Relaxed structures from a DFT study of interstitial Fe in SiC (P63mc)

They can include metastable forms and reference structures, such as a clean host or a free molecule. Learned potentials proposed many of the starting structures, and made any amorphous part.

A periodic cell (C92FeSi92, charge -2), relaxed in r2SCAN:
185
Lattice="1.5389 7.9964 10.0772 10.7724 7.9964 0 -9.2335 10.6619 0" pbc="T T T"
Si -1.521 2.655 0.003
Si 0.001 5.331 0.003
Si 3.078 5.332 0.003
Si 6.152 5.329 0.001
Si -4.616 7.998 0.005
Si 7.694 7.997 0.004
Si -3.079 10.665 0.005
Si -4.634 13.319 0.004
Si -0.001 15.992 0.004
Si 3.078 16.013 0.003
Fe -7.696 11.549 1.275
C 1.541 2.793 1.934
C -0.006 5.357 1.888
C 3.083 5.358 1.889
C -4.598 7.98 1.891
C -1.539 8.004 1.886
C 1.537 8.006 1.881
C 4.613 8.008 1.881
C 7.671 7.991 1.889
C -6.046 10.6 1.937
C -3.055 10.655 1.892
C 0.009 10.663 1.881
C 3.081 10.669 1.878
C 6.157 10.665 1.883
C 9.22 10.671 1.885
C -4.601 13.337 1.886
C -1.541 13.318 1.887
C 1.538 13.327 1.883
C 4.623 13.328 1.883
C 7.701 13.324 1.887
C -3.082 15.993 1.888
C -0.02 15.973 1.891
C 3.078 15.974 1.885
C 1.427 18.594 1.935
Si -1.53 4.442 2.515
Si 1.539 4.464 2.524
Si -3.072 7.1 2.517
Si -0.005 7.119 2.513
Si 3.08 7.121 2.512
Si 6.146 7.108 2.512
Si -4.6 9.763 2.525
Si -1.528 9.778 2.517
Si 1.545 9.78 2.51
Si 4.62 9.781 2.509
Si 7.697 9.767 2.513
Si 10.749 9.786 2.541
Si -3.081 12.43 2.516
Si 0.001 12.44 2.511
Si 3.081 12.447 2.507
Si 6.16 12.44 2.512
Si -6.131 12.454 2.541
Si -4.625 15.107 2.515
Si -1.547 15.092 2.516
Si 1.533 15.109 2.512
Si 4.622 15.11 2.513
Si 3.077 17.741 2.54
Si -0.019 17.758 2.523
C 1.538 4.467 4.424
C -0.004 7.113 4.405
C 3.078 7.117 4.404
C -4.595 9.761 4.427
C -1.532 9.774 4.413
C 1.542 9.78 4.401
C 4.619 9.779 4.401
C 7.695 9.77 4.411
C -6.152 12.441 4.433
C -3.078 12.435 4.416
C 0.002 12.441 4.407
C 3.08 12.45 4.398
C 6.158 12.441 4.408
C 9.235 12.439 4.414
C -4.62 15.105 4.413
C -1.545 15.098 4.413
C 1.536 15.107 4.411
C 4.62 15.107 4.411
C 7.699 15.1 4.413
C -3.08 17.766 4.404
C -0.022 17.756 4.424
C 3.077 17.764 4.432
C 1.534 20.437 4.432
Si 0 5.337 5.039
Si -1.538 7.997 5.036
Si 1.536 8 5.025
Si 4.62 7.998 5.025
Si -3.073 10.658 5.041
Si 0.004 10.664 5.032
Si 3.08 10.673 5.023
Si 6.158 10.662 5.032
Si 9.234 10.66 5.041
Si -4.619 13.327 5.041
Si -1.541 13.324 5.036
Si 1.54 13.332 5.032
Si 4.619 13.332 5.033
Si 7.698 13.326 5.038
Si -6.158 16.001 5.037
Si -3.081 15.991 5.035
Si -0.007 15.99 5.04
Si 3.077 15.995 5.04
Si 6.161 15.991 5.04
Si -1.543 18.653 5.038
Si 1.53 18.653 5.026
Si 4.624 18.653 5.026
Si 3.077 21.334 5.027
C 1.533 7.993 6.897
C -3.072 10.665 6.93
C 0.002 10.663 6.916
C 3.079 10.671 6.895
C 6.156 10.665 6.917
C -4.613 13.331 6.93
C -1.536 13.328 6.926
C 1.54 13.33 6.92
C 4.617 13.33 6.92
C 7.694 13.329 6.928
C 10.768 13.329 6.926
C -6.153 15.995 6.922
C -3.076 15.993 6.923
C -0.002 15.992 6.93
C 3.078 15.991 6.929
C 6.157 15.992 6.929
C 9.232 15.994 6.923
C -4.611 18.656 6.898
C -1.542 18.661 6.926
C 1.537 18.659 6.925
C 4.621 18.659 6.925
C -0.004 21.326 6.93
C 3.078 21.328 6.926
Si 3.078 8.887 7.533
Si 3.079 19.549 7.549
Si 0.005 8.885 7.552
Si 1.543 11.548 7.551
Si 4.615 11.549 7.551
Si -1.532 11.551 7.56
Si 7.691 11.55 7.561
Si -3.075 14.218 7.559
Si 0.003 14.216 7.558
Si 3.078 14.215 7.556
Si 6.154 14.216 7.558
Si 9.234 14.218 7.56
Si -7.693 16.885 7.554
Si -4.618 16.887 7.554
Si -1.541 16.885 7.558
Si 1.538 16.884 7.554
Si 4.617 16.884 7.553
Si 7.696 16.883 7.558
Si -3.084 19.549 7.554
Si -0.001 19.546 7.556
Si 6.157 19.549 7.555
Si 1.538 22.213 7.558
Si 4.616 22.216 7.559
C 3.077 8.888 9.318
C 1.53 11.564 9.438
C 4.626 11.565 9.438
C -4.609 16.869 9.441
C 1.538 16.885 9.449
C 4.616 16.886 9.448
C 7.693 16.885 9.45
C 10.757 16.882 9.439
C -3.064 19.55 9.441
C 3.082 19.551 9.447
C 6.161 19.552 9.449
C 3.07 24.864 9.44
C -1.531 11.55 9.451
C -3.071 14.215 9.452
C 0 14.221 9.451
C 3.077 14.219 9.451
C 6.156 14.222 9.451
C 9.23 14.215 9.454
C -1.539 16.884 9.453
C 0.002 19.546 9.45
C -1.544 22.211 9.453
C 1.534 22.21 9.451
C 4.618 22.218 9.451
Si 3.078 10.687 10.061
Si -1.534 13.325 10.076
Si -0.001 15.997 10.075
Si 3.077 15.996 10.072
Si 6.156 15.998 10.072
Si 12.29 15.981 10.062
Si -4.596 18.647 10.063
Si 1.542 18.664 10.071
Si 4.621 18.664 10.069
Si 7.701 18.662 10.074
Si -0.005 21.323 10.075
Si 3.079 21.33 10.072
Si 6.157 21.331 10.073

A periodic cell (C92FeSi92, charge -1, atomic moments summing to 0.9 μB), relaxed in r2SCAN:
185
Lattice="1.5389 7.9964 10.0772 10.7724 7.9964 0 -9.2335 10.6619 0" pbc="T T T"
Si -0.002 5.332 0.002
Si 3.08 5.334 0.003
Si -4.616 7.996 0.003
Si -3.076 10.662 0.003
Si -4.627 13.322 0.001
Si -0.003 15.989 0
Fe -7.721 11.533 1.313
C 1.53 2.792 1.907
C -0.005 5.349 1.888
C 3.088 5.356 1.889
C -4.603 7.983 1.89
C -1.538 8.001 1.885
C 1.539 8.002 1.885
C 4.616 8.005 1.883
C 7.677 7.998 1.885
C -6.042 10.596 1.919
C -3.051 10.66 1.89
C 0.009 10.663 1.884
C 3.08 10.664 1.883
C 6.154 10.665 1.883
C 9.218 10.675 1.887
C -4.607 13.334 1.887
C -1.538 13.324 1.885
C 1.539 13.325 1.883
C 4.621 13.324 1.884
C 7.696 13.329 1.885
C -3.078 15.995 1.885
C -0.01 15.978 1.889
C 3.079 15.973 1.889
C 1.424 18.608 1.864
Si -1.538 4.449 2.514
Si 1.544 4.474 2.523
Si -3.074 7.104 2.515
Si -0.005 7.114 2.511
Si 3.082 7.119 2.514
Si 6.151 7.11 2.513
Si -4.583 9.761 2.526
Si -1.528 9.775 2.514
Si 1.542 9.776 2.512
Si 4.62 9.778 2.512
Si 7.692 9.773 2.514
Si -3.075 12.434 2.516
Si 0.001 12.439 2.513
Si 3.08 12.442 2.511
Si 6.16 12.44 2.513
Si -4.618 15.11 2.515
Si -1.542 15.098 2.515
Si 1.535 15.103 2.515
Si 4.625 15.101 2.516
Si -0.022 17.759 2.516
Si 10.746 9.823 2.577
Si -6.129 12.449 2.552
Si 3.117 17.727 2.57
C 1.538 4.462 4.42
C -0.005 7.112 4.402
C 3.078 7.114 4.405
C -4.598 9.764 4.424
C -1.534 9.775 4.409
C 1.54 9.777 4.403
C 4.618 9.776 4.404
C 7.694 9.772 4.411
C -6.152 12.442 4.432
C -3.079 12.436 4.414
C 0 12.44 4.408
C 3.078 12.443 4.404
C 6.156 12.44 4.409
C 9.233 12.437 4.412
C -4.62 15.105 4.411
C -1.544 15.1 4.411
C 1.536 15.106 4.413
C 4.618 15.107 4.413
C 7.697 15.101 4.41
C -3.082 17.769 4.405
C -0.016 17.76 4.417
C 3.075 17.762 4.441
C 1.532 20.437 4.445
Si -0.001 5.336 5.033
Si -1.54 7.997 5.03
Si 1.534 7.996 5.023
Si 4.617 7.997 5.028
Si -3.073 10.659 5.04
Si 0.002 10.663 5.029
Si 3.079 10.666 5.026
Si 6.156 10.662 5.031
Si 9.227 10.664 5.049
Si -4.616 13.329 5.044
Si -1.542 13.326 5.035
Si 1.538 13.33 5.032
Si 4.617 13.33 5.032
Si 7.696 13.327 5.035
Si -6.157 15.999 5.034
Si -3.081 15.993 5.032
Si -0.007 15.992 5.037
Si 3.077 15.988 5.048
Si 6.161 15.992 5.039
Si -1.543 18.654 5.034
Si 1.528 18.652 5.035
Si 4.626 18.655 5.033
Si 3.079 21.335 5.035
C 1.53 7.993 6.897
C -3.074 10.663 6.928
C 0 10.665 6.912
C 3.077 10.669 6.902
C 6.156 10.663 6.916
C -4.613 13.33 6.931
C -1.538 13.327 6.924
C 1.539 13.33 6.92
C 4.617 13.33 6.919
C 7.693 13.327 6.924
C 10.766 13.328 6.919
C -6.152 15.995 6.917
C -3.077 15.993 6.92
C -0.001 15.991 6.926
C 3.077 15.989 6.933
C 6.155 15.991 6.927
C 9.228 15.993 6.915
C -4.613 18.657 6.904
C -1.54 18.658 6.921
C 1.535 18.656 6.928
C 4.62 18.658 6.927
C -0.006 21.325 6.933
C 3.078 21.329 6.928
Si -0.004 8.888 7.539
Si 3.073 8.884 7.53
Si 1.538 11.55 7.547
Si 4.617 11.55 7.546
Si -7.695 16.878 7.54
Si -3.08 19.548 7.549
Si -1.535 11.55 7.557
Si 7.69 11.55 7.56
Si -3.075 14.219 7.558
Si 0 14.216 7.557
Si 3.078 14.212 7.559
Si 6.155 14.216 7.557
Si 9.233 14.218 7.554
Si -4.618 16.884 7.551
Si -1.542 16.883 7.556
Si 1.536 16.881 7.559
Si 4.617 16.881 7.558
Si 7.694 16.882 7.556
Si -0.003 19.545 7.558
Si 3.078 19.549 7.551
Si 6.158 19.548 7.558
Si 1.536 22.214 7.557
Si 4.618 22.218 7.558
C 3.06 8.883 9.338
C 1.529 11.562 9.436
C 4.631 11.564 9.434
C 9.232 14.218 9.449
C -4.612 16.87 9.44
C -1.541 16.883 9.45
C 7.689 16.883 9.449
C 10.747 16.89 9.423
C 3.079 19.548 9.447
C -3.063 19.553 9.438
C 3.071 24.852 9.425
C -1.535 11.55 9.45
C -3.074 14.214 9.451
C -0.001 14.22 9.45
C 3.078 14.215 9.452
C 6.157 14.22 9.45
C 1.538 16.881 9.452
C 4.614 16.882 9.451
C 0.002 19.545 9.452
C 6.156 19.547 9.451
C -1.543 22.212 9.453
C 1.535 22.208 9.451
C 4.619 22.216 9.452
Si 3.086 10.705 10.044
Si 12.255 15.958 10.015
Si 0.009 10.658 10.075
Si -1.537 13.326 10.075
Si 7.694 13.327 10.075
Si -0.004 15.995 10.075
Si 3.076 15.992 10.075
Si 6.155 15.995 10.074
Si 9.229 15.996 10.076
Si -4.583 18.645 10.053
Si 1.541 18.659 10.074
Si 4.617 18.66 10.073
Si 7.698 18.66 10.073
Si -0.004 21.323 10.074
Si 3.079 21.327 10.072
Si 6.157 21.326 10.074
Si 4.617 24.002 10.076

A periodic cell (C92FeSi92, charge +1, atomic moments summing to 2.8 μB), relaxed in r2SCAN:
185
Lattice="1.5389 7.9964 10.0772 10.7724 7.9964 0 -9.2335 10.6619 0" pbc="T T T"
Si -0.002 5.331 0.001
Si 3.078 5.331 0
Si -4.615 7.996 -0.001
Si -1.54 7.994 0.003
Si 1.538 7.992 0.005
Si 4.616 7.995 0.002
Si -3.077 10.661 0.001
Si -0.002 10.659 0.002
Si 3.077 10.659 0
Si -1.536 13.329 0.001
Si 4.621 13.323 0
Si -0.002 15.992 -0.001
C 1.539 2.685 1.878
C -0.004 5.334 1.891
C 3.081 5.334 1.89
C -4.618 7.993 1.889
C -1.541 7.996 1.89
C 1.538 7.995 1.891
C 4.616 7.996 1.889
C 7.692 7.999 1.889
C -6.14 10.652 1.879
C -3.074 10.662 1.891
C -0.002 10.657 1.888
C 3.074 10.659 1.887
C 6.144 10.66 1.886
C 9.169 10.699 1.856
C -1.527 13.328 1.888
C 1.538 13.313 1.885
C 4.62 13.315 1.887
C 7.686 13.335 1.887
C -4.552 13.364 1.857
C 3.078 15.918 1.856
C -3.069 16.002 1.887
C 0 15.988 1.889
C 1.522 18.647 1.878
Si 10.656 9.839 2.438
Si -6.039 12.506 2.438
Si 3.077 17.634 2.439
Si -1.553 4.469 2.521
Si 1.538 4.459 2.521
Si -3.078 7.11 2.522
Si -0.001 7.112 2.523
Si 3.077 7.112 2.522
Si 6.153 7.113 2.521
Si -4.604 9.765 2.521
Si -1.535 9.77 2.522
Si 1.538 9.772 2.519
Si 4.608 9.772 2.519
Si 7.664 9.771 2.52
Si -3.046 12.435 2.521
Si 0.004 12.43 2.519
Si 3.078 12.431 2.519
Si 6.155 12.433 2.52
Si -4.603 15.132 2.522
Si -1.538 15.103 2.522
Si 1.523 15.076 2.52
Si 4.633 15.077 2.521
Si -0.014 17.761 2.52
Fe 3.079 19.546 3.462
C 1.538 4.461 4.415
C -0.005 7.111 4.416
C 3.077 7.111 4.415
C -4.602 9.762 4.414
C -1.537 9.773 4.415
C 1.537 9.771 4.413
C 4.614 9.774 4.413
C 7.687 9.775 4.413
C -3.07 12.439 4.412
C 0.001 12.435 4.413
C 3.077 12.434 4.412
C 6.154 12.437 4.414
C 9.227 12.443 4.413
C -4.61 15.109 4.414
C -1.539 15.101 4.414
C 1.537 15.094 4.412
C 4.616 15.095 4.413
C 7.693 15.102 4.415
C -3.081 17.771 4.415
C -0.017 17.759 4.414
C -6.116 12.46 4.454
C 3.076 17.723 4.453
C 1.499 20.455 4.452
Si -0.01 5.341 5.04
Si -1.543 7.998 5.039
Si 1.536 7.997 5.037
Si 4.614 7.999 5.037
Si -3.067 10.662 5.04
Si 0.001 10.659 5.037
Si 3.075 10.659 5.037
Si 6.147 10.663 5.039
Si -4.591 13.34 5.05
Si -1.532 13.326 5.039
Si 1.539 13.318 5.04
Si 4.614 13.318 5.04
Si 7.688 13.329 5.04
Si -6.148 16.003 5.04
Si -3.072 15.997 5.041
Si -0.003 15.98 5.043
Si 6.157 15.98 5.042
Si -1.551 18.661 5.041
Si 9.209 10.675 5.05
Si 3.076 15.962 5.052
Si 1.482 18.624 5.09
Si 4.672 18.624 5.091
Si 3.077 21.387 5.088
C 1.537 7.995 6.926
C -3.078 10.661 6.925
C -0.002 10.661 6.926
C 3.076 10.659 6.926
C 6.154 10.663 6.927
C -4.608 13.329 6.931
C -1.537 13.328 6.926
C 1.538 13.324 6.928
C 4.615 13.325 6.928
C 7.692 13.33 6.927
C 10.768 13.327 6.927
C -6.153 15.991 6.927
C -3.074 15.994 6.928
C 0.001 15.99 6.929
C 3.077 15.984 6.935
C 6.153 15.99 6.928
C 9.23 15.993 6.926
C -4.617 18.658 6.926
C -1.54 18.66 6.928
C -0.004 21.326 6.932
C 3.077 21.328 6.948
C 1.532 18.654 6.951
C 4.621 18.653 6.951
Si -0.004 8.884 7.552
Si 3.076 8.883 7.552
Si 1.537 11.549 7.553
Si 4.614 11.55 7.554
Si -1.542 11.552 7.552
Si 7.692 11.556 7.556
Si -3.071 14.219 7.561
Si 0.001 14.213 7.56
Si 3.076 14.207 7.564
Si 6.153 14.213 7.56
Si 9.23 14.218 7.559
Si -7.696 16.88 7.552
Si -4.613 16.881 7.553
Si -1.536 16.882 7.56
Si 1.538 16.869 7.571
Si 4.616 16.869 7.57
Si 7.692 16.88 7.558
Si -3.079 19.547 7.555
Si 3.077 19.544 7.566
Si 6.164 19.549 7.567
Si -0.009 19.551 7.569
Si 1.531 22.218 7.567
Si 4.626 22.211 7.56
C 3.076 8.883 9.449
C 1.534 11.55 9.45
C -1.55 11.556 9.442
C -4.617 16.878 9.449
C 10.769 16.883 9.448
C -1.529 22.219 9.445
C 4.62 22.2 9.445
C 3.078 24.873 9.448
C 4.619 11.55 9.45
C -3.077 14.218 9.454
C -0.001 14.215 9.455
C 3.077 14.212 9.457
C 6.155 14.215 9.454
C 9.235 14.218 9.453
C -1.539 16.882 9.455
C 1.538 16.877 9.459
C 4.615 16.877 9.458
C 7.693 16.88 9.453
C -3.076 19.549 9.451
C -0.002 19.548 9.458
C 3.076 19.544 9.454
C 6.156 19.545 9.455
C 1.539 22.213 9.456
Si -0.018 10.67 10.044
Si -3.062 21.334 10.045
Si 4.617 23.97 10.045
Si 1.536 7.994 10.058
Si 3.076 10.663 10.059
Si -1.541 13.33 10.076
Si 7.697 13.332 10.076
Si 9.231 15.993 10.075
Si -4.616 18.657 10.06
Si 7.691 18.656 10.075
Si 3.077 21.319 10.075

A periodic cell (C48FeSi48, charge +1, atomic moments summing to 2.7 μB), relaxed in r2SCAN:
97
Lattice="0 0 10.0772 9.2335 5.3309 0 0 10.6619 0" pbc="T T T"
C 3.133 5.367 1.841
C 0.009 10.618 1.845
C 6.115 10.7 1.842
C 1.562 2.671 1.868
C 4.624 2.686 1.874
C 6.175 5.341 1.873
C 0.01 5.35 1.874
C 1.553 7.999 1.875
C 4.63 8.014 1.874
C 7.692 8.002 1.861
C 3.078 10.672 1.874
C 7.7 13.33 1.875
Si 0.015 1.697 2.419
Si 1.629 4.498 2.443
Si 7.62 9.838 2.428
Si 4.64 4.457 2.503
Si 0.009 7.127 2.51
Si 3.097 7.128 2.504
Si 6.158 7.114 2.501
Si 1.554 9.767 2.507
Si 4.607 9.786 2.504
Si 3.096 12.445 2.506
Si 6.153 12.463 2.507
Si 7.697 15.098 2.505
Fe 0.007 3.554 3.823
C 0.026 1.683 4.403
C 1.628 4.501 4.391
C 4.634 4.456 4.398
C 3.095 7.123 4.399
C 6.153 7.111 4.397
C 0.014 7.154 4.403
C 1.553 9.774 4.4
C 4.616 9.786 4.397
C 7.622 9.853 4.394
C 3.12 12.437 4.401
C 6.16 12.457 4.4
C 7.7 15.106 4.397
Si 4.64 2.687 5.028
Si 6.171 5.336 5.027
Si 3.127 5.364 5.044
Si 1.566 8.012 5.029
Si 4.626 8.015 5.027
Si 0.008 10.625 5.039
Si 3.086 10.661 5.028
Si 6.125 10.694 5.039
Si 7.693 13.343 5.029
Si 1.634 2.611 5.098
Si 7.642 7.971 5.085
Si 9.23 10.776 5.096
C 1.56 2.674 6.942
C 4.63 2.682 6.912
C 3.099 5.349 6.923
C 6.172 5.341 6.911
C 0.013 5.351 6.939
C 1.556 8.007 6.913
C 4.63 8.012 6.911
C 7.703 8.006 6.934
C 0.014 10.663 6.92
C 3.087 10.672 6.912
C 6.159 10.68 6.92
C 7.704 13.337 6.913
Si 0.013 3.566 7.545
Si 6.17 3.567 7.547
Si 4.642 6.239 7.545
Si 7.708 6.219 7.548
Si 0.014 8.884 7.546
Si 3.092 8.898 7.548
Si 6.158 8.905 7.549
Si 4.619 11.57 7.545
Si 3.106 3.574 7.554
Si 1.565 6.24 7.554
Si 1.553 11.547 7.555
Si 7.694 11.569 7.554
C 1.549 0.896 9.442
C 0.014 3.565 9.438
C 3.095 3.573 9.44
C 6.169 3.566 9.441
C 1.558 6.232 9.442
C 4.643 6.24 9.431
C 7.711 6.226 9.438
C 0.013 8.881 9.434
C 3.091 8.897 9.441
C 6.164 8.903 9.437
C 4.616 11.571 9.433
C 7.702 11.561 9.443
Si 1.556 2.678 10.048
Si 3.108 5.354 10.042
Si 7.701 8.006 10.044
Si 0.011 10.653 10.04
Si 6.148 10.683 10.04
Si 4.628 2.681 10.063
Si 0.013 5.344 10.051
Si 6.171 5.343 10.061
Si 1.554 8.006 10.064
Si 4.629 8.011 10.063
Si 3.087 10.673 10.064
Si 7.704 13.336 10.064

A periodic cell (C48FeSi48, charge +2), relaxed in HSE06:
97
Lattice="0 0 10.0772 9.2335 5.3309 0 0 10.6619 0" pbc="T T T"
Si 3.07 5.321 0
Si 6.15 5.327 0
Si 4.604 7.99 0
Si 6.145 10.657 0
Si 9.223 10.652 0
Si 7.689 13.321 0
C 1.528 2.626 1.93
C 3.072 5.302 1.893
C 6.165 5.338 1.893
C 1.528 7.891 1.854
C 4.585 7.996 1.893
C 7.599 8.038 1.854
C 9.219 10.632 1.893
C 0.018 10.671 1.93
C 3.04 10.67 1.931
C 6.129 10.669 1.893
C 7.707 13.329 1.894
C 4.692 13.37 1.853
Si 1.528 4.436 2.549
Si 4.63 4.464 2.526
Si 3.08 7.066 2.525
Si 6.108 7.105 2.526
Si 9.054 7.198 2.462
Si 1.528 9.571 2.462
Si 4.607 9.765 2.549
Si 7.661 9.794 2.525
Si 6.181 12.437 2.526
Si 9.209 12.396 2.526
Si 3.237 12.529 2.463
Si 7.684 15.097 2.549
Fe 1.529 11.544 3.217
C 0.007 1.761 4.406
C 1.53 4.449 4.431
C 4.604 4.433 4.416
C 3.068 7.106 4.416
C 6.149 7.099 4.417
C 1.53 9.784 4.406
C 4.619 9.76 4.431
C 7.689 9.764 4.416
C 3.053 12.423 4.408
C 6.142 12.43 4.415
C 9.224 12.436 4.417
C 7.674 15.09 4.431
Si 1.529 7.98 5.044
Si 7.677 7.994 5.044
Si 4.617 13.326 5.046
Si 1.53 2.709 5.087
Si 3.074 5.33 5.053
Si 6.139 5.325 5.053
Si 4.61 7.982 5.054
Si 3.113 10.63 5.087
Si 6.154 10.656 5.054
Si 9.22 10.66 5.054
Si 7.682 13.313 5.054
Si 9.181 15.961 5.087
C 1.53 2.659 6.947
C 3.072 5.323 6.934
C 6.146 5.327 6.934
C 1.53 7.996 6.927
C 4.605 7.987 6.934
C 7.692 7.986 6.927
C 3.07 10.654 6.947
C 6.148 10.658 6.934
C 9.222 10.654 6.935
C 4.603 13.317 6.928
C 7.688 13.318 6.934
C 9.225 15.986 6.947
Si 3.072 3.551 7.57
Si 1.531 6.206 7.553
Si 4.609 6.212 7.569
Si 7.682 6.213 7.569
Si 3.072 8.874 7.569
Si 6.142 8.881 7.553
Si 9.223 8.882 7.569
Si 1.531 11.544 7.566
Si 4.613 11.543 7.569
Si 7.687 11.543 7.569
Si 6.153 14.212 7.553
Si 9.223 14.205 7.569
C 1.531 6.199 9.444
C 6.136 8.885 9.444
C 6.16 14.216 9.444
C 3.07 3.543 9.467
C 4.609 6.213 9.463
C 7.692 6.215 9.466
C 3.066 8.881 9.467
C 9.226 8.873 9.467
C 1.531 11.544 9.459
C 4.604 11.546 9.467
C 7.687 11.544 9.464
C 9.23 14.212 9.467
Si 1.53 7.965 10.043
Si 7.665 8.002 10.043
Si 4.629 13.333 10.043
Si 1.53 2.647 10.076
Si 0.002 10.661 10.075
Si 3.058 10.661 10.076

A periodic cell (C48FeSi48, charge +1, net moment 3 μB), relaxed in HSE06:
97
Lattice="0 0 10.0772 9.2335 5.3309 0 0 10.6619 0" pbc="T T T"
Si 3.072 5.321 0.001
Si 6.149 5.329 0.001
Si 4.602 7.988 0.001
Si 6.146 10.66 0.001
Si 9.22 10.651 0.001
Si 7.691 13.32 0.001
C 1.529 2.666 1.887
C 3.072 5.312 1.891
C 6.155 5.333 1.891
C 1.529 7.907 1.858
C 4.595 7.991 1.891
C 7.613 8.03 1.858
C 9.219 10.644 1.891
C 3.075 10.65 1.887
C 6.138 10.664 1.89
C 7.698 13.323 1.891
C 4.679 13.362 1.857
C 9.217 15.982 1.888
Si 9.097 7.172 2.444
Si 1.528 9.621 2.444
Si 3.193 12.504 2.439
Si 1.528 4.438 2.524
Si 4.621 4.458 2.524
Si 3.08 7.076 2.525
Si 6.118 7.102 2.525
Si 4.609 9.764 2.523
Si 7.668 9.789 2.525
Si 6.173 12.433 2.524
Si 9.21 12.407 2.525
Si 7.681 15.095 2.526
Fe 1.53 11.544 3.447
C 4.611 4.437 4.415
C 1.529 4.452 4.417
C 3.068 7.096 4.416
C 6.143 7.103 4.417
C 4.622 9.758 4.416
C 7.681 9.768 4.416
C 6.15 12.435 4.415
C 9.225 12.427 4.417
C 7.669 15.088 4.419
C 9.187 7.12 4.452
C 1.527 9.725 4.452
C 3.102 12.451 4.452
Si 3.077 5.325 5.044
Si 6.14 5.33 5.045
Si 4.606 7.982 5.044
Si 6.152 10.661 5.043
Si 9.217 10.657 5.044
Si 7.688 13.312 5.045
Si 1.53 2.723 5.094
Si 1.53 7.967 5.054
Si 7.666 8.001 5.054
Si 3.124 10.623 5.094
Si 4.627 13.331 5.052
Si 9.168 15.953 5.095
C 3.073 5.322 6.928
C 6.147 5.328 6.929
C 1.53 7.981 6.936
C 4.605 7.989 6.928
C 7.678 7.994 6.936
C 6.147 10.659 6.928
C 9.223 10.652 6.929
C 4.615 13.325 6.934
C 7.689 13.318 6.929
C 1.53 2.664 6.955
C 3.074 10.652 6.955
C 9.219 15.983 6.956
Si 3.08 3.552 7.566
Si 1.532 6.202 7.559
Si 4.609 6.214 7.563
Si 7.677 6.219 7.568
Si 3.069 8.867 7.568
Si 6.138 8.884 7.559
Si 9.216 8.883 7.568
Si 1.531 11.543 7.569
Si 4.618 11.55 7.566
Si 7.688 11.543 7.562
Si 6.157 14.214 7.558
Si 9.226 14.197 7.568
C 1.53 6.194 9.448
C 6.131 8.888 9.448
C 6.165 14.219 9.447
C 3.076 3.547 9.457
C 4.609 6.212 9.457
C 7.686 6.218 9.459
C 3.066 8.876 9.458
C 9.221 8.876 9.459
C 1.532 11.544 9.461
C 7.687 11.545 9.457
C 4.611 11.55 9.456
C 9.23 14.206 9.459
Si 1.531 7.965 10.049
Si 7.665 8.002 10.049
Si 4.629 13.333 10.048
Si 1.532 2.661 10.069
Si 3.072 10.655 10.069
Si 9.224 15.985 10.069

A periodic cell (C48FeSi48, net moment 2 μB), relaxed in HSE06:
97
Lattice="0 0 10.0772 9.2335 5.3309 0 0 10.6619 0" pbc="T T T"
Si 4.609 2.662 0.007
Si 3.074 5.337 0.013
Si 6.142 5.327 0.009
Si 1.537 7.998 0.01
Si 4.621 7.989 0.015
Si 7.693 7.996 0.01
Si 6.159 10.657 0.013
Si 9.229 10.67 0.015
Si 7.683 13.319 0.009
Fe 1.421 0.82 1.337
C 4.626 2.672 1.893
C 1.546 2.771 1.922
C 0.001 5.343 1.902
C 3.087 5.344 1.898
C 6.145 5.329 1.898
C 9.148 5.284 1.92
C 1.543 7.962 1.899
C 4.627 7.991 1.902
C 7.666 8.019 1.899
C 3.176 10.618 1.924
C 6.171 10.663 1.898
C 7.686 13.32 1.898
Si 4.608 4.445 2.528
Si 7.659 4.423 2.538
Si 1.547 4.478 2.533
Si 3.093 7.104 2.531
Si 6.148 7.1 2.531
Si 4.651 9.763 2.533
Si 7.698 9.79 2.531
Si 6.153 12.431 2.528
Si 9.223 12.438 2.531
Si 3.116 1.799 2.565
Si 9.178 7.213 2.597
Si 1.602 9.676 2.596
C 3.078 1.778 4.438
C 4.612 4.443 4.422
C 7.684 4.437 4.426
C 1.538 4.466 4.424
C 3.082 7.11 4.426
C 6.158 7.103 4.426
C 4.637 9.762 4.425
C 7.698 9.777 4.426
C 6.153 12.436 4.422
C 9.23 12.445 4.426
C 9.225 7.121 4.454
C 1.545 9.76 4.454
Si 1.542 2.687 5.04
Si 6.151 5.327 5.048
Si 9.227 5.328 5.038
Si 3.098 10.655 5.039
Si 7.688 13.326 5.048
Si 4.62 2.668 5.05
Si 0 5.338 5.052
Si 3.079 5.335 5.051
Si 1.542 7.984 5.062
Si 4.623 7.993 5.052
Si 7.684 8.006 5.062
Si 6.16 10.661 5.051
C -0.001 0 6.923
C 1.538 2.676 6.919
C 4.618 2.667 6.934
C 3.076 5.333 6.938
C 6.151 5.329 6.932
C 1.539 7.988 6.94
C 4.617 7.991 6.939
C 7.687 8.002 6.94
C 3.087 10.656 6.919
C 6.156 10.661 6.938
C 9.228 10.666 6.938
C 7.69 13.325 6.932
Si 1.551 0.896 7.531
Si 7.687 6.222 7.549
Si 9.232 14.209 7.549
Si 3.08 3.555 7.56
Si 6.155 3.554 7.567
Si 1.537 6.214 7.572
Si 4.615 6.216 7.57
Si 3.079 8.882 7.561
Si 6.15 8.887 7.572
Si 9.231 8.888 7.561
Si 4.619 11.552 7.56
Si 7.691 11.551 7.57
C 1.543 0.893 9.363
C 7.664 6.225 9.439
C 9.223 14.188 9.439
C 3.085 3.564 9.454
C 6.151 3.552 9.463
C 1.536 6.221 9.465
C 4.612 6.218 9.463
C 3.081 8.866 9.454
C 6.155 8.883 9.465
C 9.218 8.899 9.454
C 7.691 11.549 9.463
C 4.628 11.552 9.454
Si 9.18 5.301 9.967
Si 1.532 2.716 10.052
Si 3.118 10.632 10.053
